Relaxed point defects in GaTi3O12Tl9 (Pm)

Each is one defect in a periodic cell, named by the atoms that it adds and removes. Nearby atoms may have rearranged, and its site needn't be the most stable one. Unless it was free, the lattice is the bulk crystal's, which may come from another functional.

Ga in place of one O atom (Ga4O35Ti9Tl27, charge +3), loosely relaxed in r2SCAN:
75
Lattice="0.0512 0 -9.9313 0 -11.3454 0 -12.8778 0 -0.001" pbc="T T T"
Tl -9.05 -9.476 -9.871
Tl -9.253 -5.649 -9.814
Tl -9.061 -1.904 -9.848
Ga -11.709 -7.623 -9.72
O -12.079 -5.708 -9.598
Ga -11.724 -3.686 -9.633
O -12.269 -9.771 -9.313
O -12.315 -1.762 -9.347
O -2.585 -9.604 -9.169
O -2.623 -1.855 -9.191
O -2.405 -5.741 -8.994
Tl -5.049 -9.511 -8.6
Tl -4.949 -5.739 -8.597
Tl -5.132 -1.919 -8.581
O -10.939 -7.882 -8.011
O -10.867 -3.722 -7.957
Ga -11.692 -9.553 -7.453
Tl -1.985 -7.716 -7.369
Tl -7.955 -7.56 -7.351
Tl -2.066 -3.735 -7.423
Tl -2.06 -0.057 -7.363
Tl -8.446 -3.801 -7.172
O -4.423 -3.812 -7.076
O -4.471 -0.033 -7.052
O -4.378 -7.632 -7.035
Tl -12.03 -5.562 -6.966
Tl -9.123 -11.293 -6.947
Tl -11.927 -1.922 -6.712
O -8.814 -5.898 -5.682
O -8.714 -9.27 -5.64
O -5.719 -5.727 -5.463
O -8.919 -1.972 -5.542
Ti -5.118 -3.848 -5.381
O -5.682 -1.955 -5.36
Ti -5.116 -0.052 -5.353
O -5.601 -9.463 -5.292
Ti -5.037 -7.568 -5.332
Tl -10.672 -7.747 -5.202
Ti -7.509 -5.737 -4.47
Ti -7.492 -1.937 -4.472
O -6.993 -0.025 -4.524
Ti -7.406 -9.455 -4.423
O -6.959 -3.852 -4.397
O -6.836 -7.575 -4.248
O -3.811 -3.889 -4.171
O -3.715 -7.501 -4.145
O -3.82 -0.075 -4.124
Tl -1.261 -3.892 -3.707
Tl -1.21 -7.565 -3.628
Tl -1.276 -0.058 -3.578
Tl -10.6 -2.032 -3.037
Tl -10.666 -9.718 -2.805
O -8.166 -9.528 -2.754
O -8.303 -5.703 -2.806
Tl -10.817 -5.627 -2.722
O -8.136 -1.913 -2.748
Tl -4.304 -9.447 -2.515
Tl -4.293 -1.991 -2.504
Tl -4.181 -5.711 -2.407
O -2.034 -9.324 -2.127
O -1.995 -2.158 -2.144
O -1.841 -5.709 -2.02
Tl -7.098 -7.532 -1.622
Tl -7.051 -3.87 -1.648
Tl -6.945 -0.05 -1.591
O -10.461 -7.8 -1.084
O -10.441 -3.658 -1.008
O -10.381 -0.075 -1.014
O -0.829 -0.052 -0.873
Ti -1.36 -9.511 -0.451
Ti -1.364 -1.958 -0.441
O -0.697 -7.689 -0.301
Ti -1.188 -5.721 -0.321
O -0.724 -3.786 -0.255
Ga -11.977 -0.113 -0.149

Ga in place of one O atom (Ga4O35Ti9Tl27, charge +5), loosely relaxed in r2SCAN:
75
Lattice="0.0512 0 -9.9313 0 -11.3454 0 -12.8778 0 -0.001" pbc="T T T"
Tl -9.244 -9.407 -9.842
O -12.279 -5.608 -9.68
Tl -9.3 -5.462 -9.712
Ga -11.806 -3.746 -9.744
O -0.884 -7.649 -9.594
O -0.059 -10.272 -9.546
Ga -11.866 -7.404 -9.513
O -12.521 -1.906 -9.476
O -2.978 -9.775 -9.364
Ga -11.651 -0.297 -9.442
O -2.659 -1.929 -8.989
O -2.614 -5.565 -8.867
Tl -5.321 -9.484 -8.592
Tl -5.105 -5.574 -8.546
Tl -5.141 -1.92 -8.539
O -10.677 -3.799 -8.219
O -10.817 -7.753 -8.08
O -10.593 -0.027 -8.011
Tl -2.178 -11.327 -7.371
Tl -8.322 -7.562 -7.178
Tl -8.192 -3.714 -7.175
Tl -8.212 -0.02 -7.217
O -4.592 -7.575 -7.072
Tl -2.172 -7.492 -7.116
Tl -2.037 -3.732 -7.146
O -4.572 -11.324 -7.01
O -4.405 -3.731 -6.913
Tl -11.814 -9.555 -6.779
Tl -11.495 -5.605 -6.626
Tl -11.436 -1.992 -6.557
O -8.836 -9.479 -5.568
O -8.855 -5.567 -5.649
O -8.801 -1.912 -5.611
Ti -5.084 -7.502 -5.341
O -5.656 -5.622 -5.284
Ti -5.069 -0.017 -5.281
Ti -5.051 -3.758 -5.218
O -5.637 -1.89 -5.201
O -5.506 -9.432 -5.073
Ti -7.397 -9.43 -4.454
O -6.969 -7.529 -4.516
Ti -7.511 -5.643 -4.471
O -6.92 -11.33 -4.374
Ti -7.494 -1.874 -4.393
O -3.638 -7.443 -4.266
O -6.932 -3.765 -4.272
O -3.648 -0.048 -4.165
O -3.721 -3.783 -4.002
Tl -1.163 -0.201 -3.921
Tl -10.385 -9.564 -3.805
Tl -1.094 -7.414 -3.747
Tl -1.249 -3.843 -3.377
Tl -10.732 -1.93 -3.037
Tl -10.672 -5.611 -2.947
O -8.158 -9.396 -2.795
O -8.229 -5.729 -2.774
Tl -4.044 -9.411 -2.681
O -8.223 -1.814 -2.703
Tl -4.294 -5.75 -2.461
Tl -4.223 -1.812 -2.409
O -1.028 -9.543 -2.067
O -2.036 -6.122 -1.861
O -1.856 -1.533 -1.941
Tl -6.999 -3.829 -1.665
Tl -6.961 -11.296 -1.604
Ga -12.12 -9.764 -1.551
Tl -7.041 -7.494 -1.536
O -11.031 -11.225 -1.222
O -10.576 -3.644 -1.166
O -11.229 -8.214 -1.105
O -0.961 -3.884 -0.566
Ti -1.454 -2.131 -0.296
Ti -1.555 -9.314 -0.221
Ti -1.429 -5.741 -0.204
Tl -9.11 -2.012 -0.021

Ga in place of one O atom (Ga4O35Ti9Tl27, charge -1, atomic moments summing to 0.9 μB), loosely relaxed in r2SCAN:
75
Lattice="0.0512 0 -9.9313 0 -11.3454 0 -12.8778 0 -0.001" pbc="T T T"
Ga -11.801 -7.497 -9.757
Tl -9.244 -5.675 -9.845
O -12.238 -1.977 -9.819
Ga -11.775 -0.038 -9.787
Ga -11.804 -3.843 -9.739
Tl -9.382 -1.993 -9.58
Tl -9.41 -9.367 -9.482
O -12.379 -5.664 -9.46
O -2.473 -1.87 -9.051
O -2.421 -9.522 -9.028
O -2.618 -5.665 -9.02
Tl -4.944 -9.504 -8.562
Tl -4.989 -1.859 -8.557
Tl -5.04 -5.687 -8.521
O -10.685 -7.53 -8.2
O -10.695 -3.8 -8.151
Ga -11.165 -11.134 -7.381
Tl -1.919 -7.605 -7.425
Tl -1.948 -3.755 -7.405
Tl -1.804 -0.025 -7.393
Tl -8.114 -7.446 -7.278
Tl -8.164 -3.871 -7.268
Tl -8.246 -0.017 -7.142
O -4.342 -7.603 -7.017
O -4.356 -3.765 -7.029
O -4.327 -0.007 -6.992
Tl -11.681 -5.65 -6.794
Tl -11.441 -2.335 -6.219
Tl -11.284 -8.755 -5.951
O -8.725 -9.271 -5.689
O -8.792 -2.056 -5.667
O -8.75 -5.687 -5.646
O -5.638 -5.681 -5.409
O -5.651 -1.908 -5.367
Ti -5.096 -0.013 -5.351
O -5.619 -9.457 -5.335
Ti -5.052 -7.569 -5.333
Ti -5.067 -3.79 -5.343
Ti -7.462 -9.428 -4.461
Ti -7.489 -1.926 -4.472
O -6.986 -0.008 -4.471
Ti -7.453 -5.683 -4.432
O -6.849 -7.556 -4.33
O -6.87 -3.803 -4.342
O -3.767 -7.55 -4.104
O -3.782 -3.799 -4.115
O -3.832 -0.023 -4.08
Tl -1.244 -7.537 -3.58
Tl -1.241 -3.828 -3.557
Tl -1.241 -0.016 -3.585
Tl -10.743 -5.712 -3.027
O -8.252 -9.451 -2.817
O -8.207 -5.686 -2.768
Tl -10.78 -1.997 -2.792
O -8.25 -1.914 -2.815
Tl -10.82 -9.491 -2.691
Tl -4.338 -9.473 -2.457
Tl -4.343 -1.897 -2.454
Tl -4.369 -5.681 -2.448
O -2.019 -1.908 -2.152
O -2.008 -9.439 -2.138
O -2.072 -5.712 -2.088
Tl -7.239 -7.64 -1.506
Tl -7.209 -3.746 -1.533
Tl -7.485 -0.002 -1.459
O -10.539 -7.378 -1.174
O -10.447 -0.112 -1.171
O -10.518 -3.911 -1.136
Ti -1.266 -9.466 -0.455
O -0.881 -3.825 -0.478
O -0.794 -0.019 -0.539
O -0.884 -7.54 -0.391
Ti -1.402 -5.677 -0.362
Ti -1.298 -1.912 -0.448
O -12.208 -9.396 -0.062

Ga in place of one O atom (Ga4O35Ti9Tl27, charge -3), loosely relaxed in r2SCAN:
75
Lattice="0.0512 0 -9.9313 0 -11.3454 0 -12.8778 0 -0.001" pbc="T T T"
Ga -11.749 -11.321 -9.897
Ga -11.843 -7.504 -9.858
Tl -9.286 -5.762 -9.888
Ga -11.817 -3.839 -9.774
O -12.408 -5.678 -9.548
Tl -9.358 -9.38 -9.343
Tl -9.441 -1.896 -9.326
O -2.432 -9.571 -9.036
O -2.701 -5.702 -8.984
O -2.43 -1.722 -9.005
Tl -4.982 -9.523 -8.593
Tl -4.977 -1.812 -8.587
Tl -5.103 -5.702 -8.516
O -10.771 -7.514 -8.285
O -10.838 -3.787 -8.143
Ga -10.922 -11.279 -7.582
Tl -1.966 -7.636 -7.442
Tl -1.952 -3.704 -7.435
Tl -1.786 -11.324 -7.318
Tl -8.254 -3.903 -7.222
Tl -8.078 -11.341 -7.134
Tl -8.211 -7.454 -7.132
O -4.41 -3.75 -7.085
O -4.338 -11.325 -7.02
O -4.393 -7.631 -7.034
Tl -11.776 -5.677 -6.831
Tl -11.388 -8.958 -6.17
Tl -11.48 -2.238 -6.186
O -8.72 -9.354 -5.574
O -8.729 -2.046 -5.621
O -8.765 -5.641 -5.527
O -5.635 -5.674 -5.427
Ti -5.065 -3.789 -5.374
O -5.631 -1.907 -5.383
Ti -5.082 -0.017 -5.364
O -5.578 -9.459 -5.282
Ti -5.059 -7.556 -5.328
Ti -7.422 -9.444 -4.384
O -6.843 -7.547 -4.359
Ti -7.445 -1.931 -4.418
O -6.912 -0.018 -4.36
Ti -7.436 -5.667 -4.343
O -6.814 -3.8 -4.311
O -3.739 -3.791 -4.188
O -3.761 -7.506 -4.111
O -3.774 -0.064 -4.133
Tl -1.244 -7.477 -3.573
Tl -1.235 -3.809 -3.64
Tl -1.2 -0.029 -3.537
Tl -10.746 -5.653 -3.096
Tl -10.743 -9.417 -2.768
O -8.219 -1.946 -2.77
O -8.161 -9.408 -2.729
O -8.152 -5.688 -2.68
Tl -10.775 -2.009 -2.717
Tl -4.379 -9.499 -2.502
Tl -4.377 -1.914 -2.505
Tl -4.391 -5.632 -2.421
O -2.038 -9.387 -2.18
O -2.041 -1.994 -2.123
O -2.049 -5.601 -2.042
Tl -7.602 -0.033 -1.355
Tl -7.138 -7.695 -1.314
O -10.65 -7.315 -1.313
Tl -7.287 -3.682 -1.333
O -10.57 -4.029 -1.19
O -10.351 -0.001 -1.227
O -0.804 -11.341 -0.638
Ti -1.309 -9.459 -0.492
Ti -1.296 -1.875 -0.449
O -0.99 -7.539 -0.333
Ti -1.452 -5.659 -0.306
O -12.251 -9.376 -0.231
O -0.979 -3.781 -0.172
O -12.222 -1.957 -0.214

Ga in place of one O atom (Ga4O35Ti9Tl27, charge +2, atomic moments summing to 0.4 μB), loosely relaxed in r2SCAN:
75
Lattice="0.0512 0 -9.9313 0 -11.3454 0 -12.8778 0 -0.001" pbc="T T T"
Tl -9.12 -9.488 -9.87
Tl -9.306 -5.646 -9.812
Tl -9.172 -1.909 -9.808
Ga -11.727 -7.62 -9.665
Ga -11.756 -3.703 -9.627
O -12.126 -5.71 -9.483
O -12.341 -1.783 -9.425
O -12.29 -9.768 -9.348
O -2.634 -1.859 -9.187
O -2.59 -9.615 -9.134
O -2.462 -5.735 -8.989
Tl -5.071 -9.529 -8.56
Tl -4.984 -5.737 -8.592
Tl -5.14 -1.882 -8.555
O -10.822 -7.968 -8.044
O -10.79 -3.675 -8.003
Ga -11.467 -9.735 -7.523
Tl -1.98 -7.692 -7.358
Tl -2.055 -3.716 -7.418
Tl -1.998 -0.069 -7.364
Tl -8.034 -7.572 -7.348
Tl -8.422 -11.298 -7.164
Tl -8.35 -3.817 -7.203
O -4.442 -3.8 -7.072
O -4.402 -7.63 -7.033
O -4.399 -0.032 -6.998
Tl -11.939 -5.394 -6.876
Tl -11.577 -1.672 -6.676
O -8.815 -5.88 -5.696
O -8.732 -9.301 -5.635
O -8.867 -1.915 -5.632
O -5.713 -5.725 -5.439
Ti -5.13 -3.838 -5.377
O -5.684 -1.933 -5.355
O -5.634 -9.471 -5.319
Tl -10.865 -7.88 -5.315
Ti -5.057 -7.579 -5.331
Ti -5.103 -0.037 -5.318
Ti -7.519 -5.735 -4.483
Ti -7.507 -1.925 -4.485
Ti -7.442 -9.45 -4.416
O -6.978 -3.84 -4.439
O -6.951 -0.022 -4.387
O -6.85 -7.579 -4.254
O -3.821 -3.878 -4.167
O -3.726 -7.525 -4.149
O -3.819 -0.052 -4.076
Tl -1.258 -3.913 -3.687
Tl -1.225 -7.569 -3.611
Tl -1.279 -0.051 -3.551
Tl -10.668 -2.065 -3.014
Tl -10.705 -9.684 -2.82
O -8.226 -9.495 -2.756
Tl -10.805 -5.687 -2.805
O -8.305 -5.691 -2.813
O -8.207 -1.956 -2.783
Tl -4.322 -9.437 -2.479
Tl -4.31 -1.995 -2.484
Tl -4.205 -5.713 -2.412
O -1.999 -2.164 -2.154
O -2.042 -9.299 -2.098
O -1.856 -5.743 -1.996
Tl -7.154 -7.539 -1.6
Tl -7.124 -3.851 -1.623
Tl -7.041 -0.061 -1.625
O -10.518 -7.745 -1.082
O -10.448 -0.12 -1.144
O -10.497 -3.699 -1.03
O -0.868 -0.052 -0.859
Ti -1.366 -9.512 -0.418
Ti -1.375 -1.964 -0.443
Ti -1.219 -5.733 -0.286
O -0.758 -3.808 -0.254
O -0.72 -7.683 -0.24
Ga -11.987 -0.115 -0.173

Ga in place of one O atom (Ga4O35Ti9Tl27, charge -2, atomic moments summing to 0.5 μB), loosely relaxed in r2SCAN:
75
Lattice="0.0512 0 -9.9313 0 -11.3454 0 -12.8778 0 -0.001" pbc="T T T"
O -12.239 -9.369 -9.913
Ga -11.799 -7.517 -9.795
Tl -9.265 -5.682 -9.83
Ga -11.829 -3.869 -9.759
Ga -11.81 -0.007 -9.813
Tl -9.374 -9.379 -9.519
O -12.41 -5.728 -9.484
Tl -9.445 -1.885 -9.356
O -2.444 -9.446 -9.069
O -2.661 -5.79 -9.033
O -2.426 -1.759 -8.989
Tl -4.996 -9.518 -8.553
Tl -4.957 -1.816 -8.571
Tl -5.076 -5.716 -8.523
O -10.683 -7.516 -8.215
O -10.771 -3.787 -8.177
Ga -10.951 -11.26 -7.538
Tl -1.955 -7.616 -7.391
Tl -1.922 -3.738 -7.444
Tl -1.775 -11.288 -7.348
Tl -8.136 -3.896 -7.257
Tl -8.077 -11.331 -7.166
Tl -8.171 -7.487 -7.231
O -4.383 -3.766 -7.073
O -4.313 -11.331 -6.984
O -4.359 -7.624 -7.013
Tl -11.695 -5.691 -6.795
Tl -11.337 -2.297 -6.172
Tl -11.41 -8.906 -6.113
O -8.733 -2.077 -5.666
O -8.736 -9.306 -5.634
O -8.75 -5.662 -5.609
O -5.643 -5.683 -5.433
Ti -5.063 -3.795 -5.374
O -5.625 -1.911 -5.367
O -5.607 -9.453 -5.297
Ti -5.057 -7.564 -5.319
Ti -5.095 -0.01 -5.349
Ti -7.459 -1.932 -4.453
Ti -7.458 -9.439 -4.429
Ti -7.443 -5.67 -4.407
O -6.96 -0.013 -4.413
O -6.846 -7.548 -4.315
O -6.833 -3.806 -4.339
O -3.753 -3.808 -4.169
O -3.766 -7.52 -4.1
O -3.822 -0.039 -4.08
Tl -1.247 -3.791 -3.656
Tl -1.24 -0.036 -3.582
Tl -1.183 -7.497 -3.489
Tl -10.746 -5.777 -3.04
Tl -10.789 -9.49 -2.771
O -8.241 -9.438 -2.779
O -8.235 -1.931 -2.803
O -8.2 -5.669 -2.748
Tl -10.804 -2.016 -2.654
Tl -4.363 -9.483 -2.475
Tl -4.378 -1.911 -2.484
Tl -4.364 -5.638 -2.449
O -2.039 -9.479 -2.196
O -2.057 -5.515 -2.084
O -2.042 -1.99 -2.108
Tl -7.213 -7.611 -1.494
Tl -7.277 -3.686 -1.407
Tl -7.5 -0.04 -1.434
O -10.506 -7.462 -1.177
O -10.616 -4.102 -1.194
O -10.403 -11.292 -1.139
O -0.823 -11.339 -0.578
O -0.892 -7.521 -0.621
Ti -1.3 -9.44 -0.493
Ti -1.426 -5.684 -0.354
Ti -1.294 -1.887 -0.438
O -0.954 -3.808 -0.173
O -12.217 -1.974 -0.186

Ga in place of one Ti atom (Ga4O36Ti8Tl27, charge -1), loosely relaxed in r2SCAN:
75
Lattice="0.0512 0 -9.9313 0 -11.3454 0 -12.8778 0 -0.001" pbc="T T T"
Tl -9.256 -9.454 -9.837
Tl -9.248 -5.719 -9.823
Tl -9.252 -1.843 -9.818
Ga -11.752 -11.339 -9.63
Ga -11.749 -7.568 -9.634
Ga -11.741 -3.784 -9.63
O -12.253 -9.453 -9.469
O -12.253 -5.674 -9.452
O -12.252 -1.89 -9.451
O -2.524 -9.453 -8.968
O -2.519 -5.676 -8.962
O -2.52 -1.889 -8.961
Tl -5.039 -9.451 -8.487
Tl -5.037 -5.683 -8.481
Tl -5.039 -1.876 -8.485
O -10.622 -7.548 -8.093
O -10.647 -3.78 -8.06
O -10.626 -0.006 -8.087
Tl -8.19 -11.28 -7.29
Tl -1.95 -11.333 -7.308
Tl -8.187 -7.624 -7.292
Tl -1.951 -7.573 -7.309
Tl -8.235 -3.78 -7.343
Tl -1.947 -3.781 -7.313
O -4.362 -3.776 -6.965
O -4.374 -11.321 -6.943
O -4.373 -7.584 -6.941
Tl -11.494 -5.681 -6.688
Tl -11.494 -1.868 -6.687
Tl -11.359 -9.441 -6.62
O -8.836 -9.448 -5.907
O -8.831 -5.658 -5.769
O -8.833 -1.9 -5.768
O -5.677 -5.664 -5.356
O -5.679 -1.893 -5.356
Ti -5.134 -11.339 -5.278
O -5.714 -9.453 -5.292
Ti -5.135 -7.564 -5.277
Ti -5.108 -3.777 -5.298
Ga -7.581 -9.457 -4.561
Ti -7.559 -5.674 -4.53
Ti -7.561 -1.889 -4.53
O -6.997 -7.534 -4.406
O -6.961 -3.781 -4.397
O -6.996 -0.032 -4.406
O -3.822 -3.774 -4.054
O -3.851 -7.547 -4.026
O -3.851 -0.006 -4.025
Tl -1.25 -7.565 -3.483
Tl -1.24 -3.782 -3.482
Tl -1.25 0 -3.487
Tl -10.739 -9.475 -2.902
Tl -10.838 -5.684 -2.862
O -8.356 -5.648 -2.87
Tl -10.84 -1.916 -2.856
O -8.357 -1.915 -2.869
O -8.313 -9.457 -2.839
Tl -4.322 -9.447 -2.379
Tl -4.314 -5.65 -2.376
Tl -4.315 -1.901 -2.373
O -1.977 -9.458 -2.017
O -1.976 -5.67 -2.012
O -1.976 -1.897 -2.011
Tl -7.238 -7.611 -1.754
Tl -7.242 -11.3 -1.748
Tl -7.262 -3.78 -1.673
O -10.557 -7.564 -1.117
O -10.561 -3.787 -1.116
O -10.559 -0.008 -1.113
O -0.795 -7.562 -0.352
Ti -1.29 -9.453 -0.296
Ti -1.289 -5.672 -0.29
O -0.79 -3.782 -0.345
Ti -1.289 -1.892 -0.288
O -0.797 -0.002 -0.346

Ga in place of one Tl atom (Ga4O36Ti9Tl26, charge +2), loosely relaxed in r2SCAN:
75
Lattice="0.0512 0 -9.9313 0 -11.3454 0 -12.8778 0 -0.001" pbc="T T T"
O -0.656 -11.276 -9.872
Ga -11.597 -11.292 -9.791
Ga -11.616 -7.584 -9.763
O -0.699 -7.631 -9.804
Ga -11.7 -3.821 -9.785
Tl -9.214 -2.016 -9.704
Tl -9.186 -5.546 -9.598
O -2.579 -9.477 -9.005
O -2.449 -1.843 -8.873
O -2.479 -5.685 -8.848
Tl -5.043 -9.426 -8.452
Tl -4.986 -5.636 -8.419
Tl -4.967 -1.83 -8.427
O -10.861 -11.243 -8.081
O -10.811 -7.563 -8.084
O -10.776 -3.786 -8.148
Tl -8.395 -11.145 -7.588
Tl -8.351 -7.68 -7.421
Tl -1.968 -11.277 -7.26
Tl -1.978 -7.598 -7.261
Tl -1.952 -3.766 -7.24
Tl -8.197 -3.679 -7.113
O -4.444 -7.521 -6.855
O -4.429 -11.294 -6.837
Tl -11.744 -9.327 -6.79
O -4.43 -3.724 -6.816
Tl -11.635 -1.9 -6.798
Tl -11.502 -5.643 -6.582
O -8.858 -5.74 -5.808
O -8.827 -9.506 -5.692
O -8.888 -1.544 -5.712
Ti -5.132 -11.274 -5.169
O -5.771 -9.41 -5.232
Ti -5.157 -7.535 -5.192
O -5.728 -5.642 -5.174
Ti -5.172 -3.725 -5.173
O -5.713 -1.807 -5.15
O -7.159 -3.716 -4.562
Ti -7.612 -5.664 -4.526
Ti -7.603 -1.773 -4.476
Tl -10.421 -11.079 -4.442
Ti -7.618 -9.401 -4.405
O -7.07 -7.555 -4.297
O -7.018 -11.246 -4.186
O -3.83 -11.256 -3.938
O -3.871 -7.548 -3.947
O -3.934 -3.744 -3.87
Tl -1.341 -7.565 -3.568
Tl -1.326 -11.316 -3.538
Tl -1.409 -3.803 -3.478
O -8.731 -9.441 -2.822
Tl -10.815 -5.822 -2.824
O -8.323 -5.606 -2.846
O -8.379 -1.872 -2.835
Tl -10.98 -2.28 -2.722
Tl -4.372 -9.414 -2.233
Tl -4.35 -5.696 -2.224
Tl -4.329 -1.799 -2.222
O -1.981 -9.436 -1.95
O -1.948 -5.747 -1.861
O -1.916 -1.825 -1.88
Tl -7.266 -3.751 -1.69
Tl -7.404 -11.331 -1.517
Ga -10.179 -9.424 -1.538
Tl -7.386 -7.513 -1.545
O -10.164 -11.212 -1.112
O -10.13 -7.644 -1.07
O -10.305 -3.858 -1.114
O -11.939 -9.416 -0.529
Ti -1.294 -9.449 -0.283
Ti -1.242 -5.714 -0.198
Ti -1.213 -1.851 -0.215
O -12.082 -5.728 -0.14
O -12.021 -1.861 -0.14
O -0.783 -3.78 -0.009

Ga in place of one Tl atom (Ga4O36Ti9Tl26, charge +1, atomic moments summing to 0.6 μB), loosely relaxed in r2SCAN:
75
Lattice="0.0512 0 -9.9313 0 -11.3454 0 -12.8778 0 -0.001" pbc="T T T"
Ga -11.6 -7.562 -9.853
Ga -11.592 -11.298 -9.794
O -0.678 -11.298 -9.836
O -0.692 -7.579 -9.817
Ga -11.673 -3.789 -9.846
Tl -9.222 -5.547 -9.607
Tl -9.216 -2.011 -9.625
O -2.472 -5.658 -8.85
O -2.477 -9.444 -8.838
O -2.441 -1.868 -8.824
Tl -4.965 -9.448 -8.403
Tl -4.954 -5.653 -8.406
Tl -4.93 -1.858 -8.391
O -10.75 -7.494 -8.189
O -10.715 -3.809 -8.225
O -10.83 -11.275 -8.099
Tl -8.399 -11.138 -7.476
Tl -8.335 -7.712 -7.418
Tl -1.916 -11.324 -7.205
Tl -1.952 -7.527 -7.216
Tl -8.048 -3.753 -7.187
Tl -1.907 -3.774 -7.221
Tl -11.764 -9.293 -7.005
O -4.384 -11.328 -6.809
O -4.414 -7.539 -6.833
O -4.384 -3.762 -6.794
Tl -11.488 -1.878 -6.69
Tl -11.442 -5.61 -6.634
O -8.829 -5.744 -5.859
O -8.828 -1.746 -5.856
O -8.956 -9.466 -5.628
Ti -5.135 -11.301 -5.16
O -5.748 -9.438 -5.229
Ti -5.144 -7.571 -5.175
O -5.687 -5.672 -5.15
Ti -5.141 -3.758 -5.155
O -5.686 -1.848 -5.153
O -7.124 -3.757 -4.568
Ti -7.6 -5.696 -4.547
Ti -7.607 -1.818 -4.542
Tl -10.924 -10.606 -4.358
Ti -7.64 -9.434 -4.432
O -7.071 -7.581 -4.37
O -7.056 -11.291 -4.338
O -3.876 -11.279 -3.877
O -3.879 -7.595 -3.904
O -3.919 -3.762 -3.835
Tl -1.347 -7.591 -3.491
Tl -1.395 -11.311 -3.442
Tl -1.383 -3.775 -3.44
Tl -10.845 -5.752 -2.853
O -8.329 -5.644 -2.881
O -8.366 -1.885 -2.887
O -8.557 -9.461 -2.788
Tl -10.877 -2.044 -2.738
Tl -4.417 -9.422 -2.206
Tl -4.366 -5.712 -2.217
Tl -4.367 -1.837 -2.196
O -1.956 -5.726 -1.864
Ga -10.37 -9.456 -1.819
O -2.022 -9.439 -1.841
O -1.948 -1.82 -1.84
Tl -7.337 -3.767 -1.703
Tl -7.484 -11.335 -1.493
Tl -7.5 -7.56 -1.498
O -10.215 -7.702 -1.208
O -10.273 -3.779 -1.173
O -10.189 -11.198 -1.123
O -12.021 -9.431 -0.36
Ti -1.26 -9.439 -0.206
O -12.064 -5.692 -0.24
Ti -1.236 -5.689 -0.206
Ti -1.215 -1.848 -0.183
O -12.037 -1.854 -0.145
O -0.771 -3.771 0.001

Ti in place of one O atom (Ga3O35Ti10Tl27, charge +4), loosely relaxed in r2SCAN:
75
Lattice="0.0512 0 -9.9313 0 -11.3454 0 -12.8778 0 -0.001" pbc="T T T"
Tl -9.075 -9.45 -9.665
O -12.256 -5.693 -9.681
Tl -9.171 -5.479 -9.723
Ga -11.778 -3.779 -9.711
Tl -9.169 -2.065 -9.745
O -12.282 -1.876 -9.622
Ga -11.656 -7.403 -9.421
Ga -11.669 -0.168 -9.374
O -2.484 -5.869 -9.088
O -2.505 -1.713 -9.087
O -2.839 -9.454 -8.792
Tl -5.03 -5.637 -8.595
Tl -5.045 -1.921 -8.589
Tl -5.28 -9.449 -8.464
O -10.652 -3.792 -8.195
O -10.624 -7.47 -7.936
O -10.668 -0.068 -7.872
Tl -1.964 -3.788 -7.343
Tl -2.069 -7.554 -7.186
Tl -8.194 -7.508 -7.184
Tl -8.221 -0.047 -7.175
Tl -2.077 -0.016 -7.189
Tl -8.124 -3.772 -7.145
O -4.46 -7.487 -7.043
O -4.331 -3.775 -6.965
O -4.465 -0.062 -7.043
Tl -11.758 -9.423 -6.769
Tl -11.423 -5.557 -6.5
Tl -11.437 -2.016 -6.489
O -8.784 -9.435 -5.694
O -8.822 -5.581 -5.62
O -8.829 -1.972 -5.613
O -5.652 -9.444 -5.399
Ti -5.108 -7.523 -5.351
Ti -5.114 -0.021 -5.35
O -5.673 -5.635 -5.325
Ti -5.041 -3.773 -5.288
O -5.675 -1.913 -5.324
Ti -7.456 -9.44 -4.494
O -6.936 -7.542 -4.381
Ti -7.495 -5.648 -4.427
Ti -7.498 -1.9 -4.424
O -6.945 -0.003 -4.401
O -6.899 -3.774 -4.272
O -3.784 -11.341 -4.156
O -3.775 -7.549 -4.161
O -3.736 -3.771 -4.057
Tl -10.56 -9.631 -3.83
Tl -1.292 -11.189 -3.623
Tl -1.28 -7.725 -3.625
Tl -1.243 -3.78 -3.586
O -8.298 -9.464 -2.857
Tl -10.715 -5.692 -2.897
Tl -10.724 -1.922 -2.903
O -8.244 -5.682 -2.749
O -8.243 -1.864 -2.745
Tl -4.599 -9.44 -2.613
Tl -4.242 -5.727 -2.442
Tl -4.25 -1.824 -2.44
O -1.857 -5.868 -2.078
O -1.863 -1.703 -2.068
O -2.41 -9.456 -1.931
Tl -7.152 -11.323 -1.588
Tl -7.167 -7.57 -1.59
Tl -7.037 -3.78 -1.64
O -10.559 -3.76 -1.158
Ti -11.944 -9.471 -1.109
O -10.836 -8.002 -1.094
O -10.829 -10.941 -1.039
Ti -1.28 -5.669 -0.379
Ti -1.291 -1.904 -0.367
O -0.515 -10.84 -0.26
Ti -1.806 -9.456 -0.254
O -0.511 -8.078 -0.275
O -0.893 -3.786 -0.347
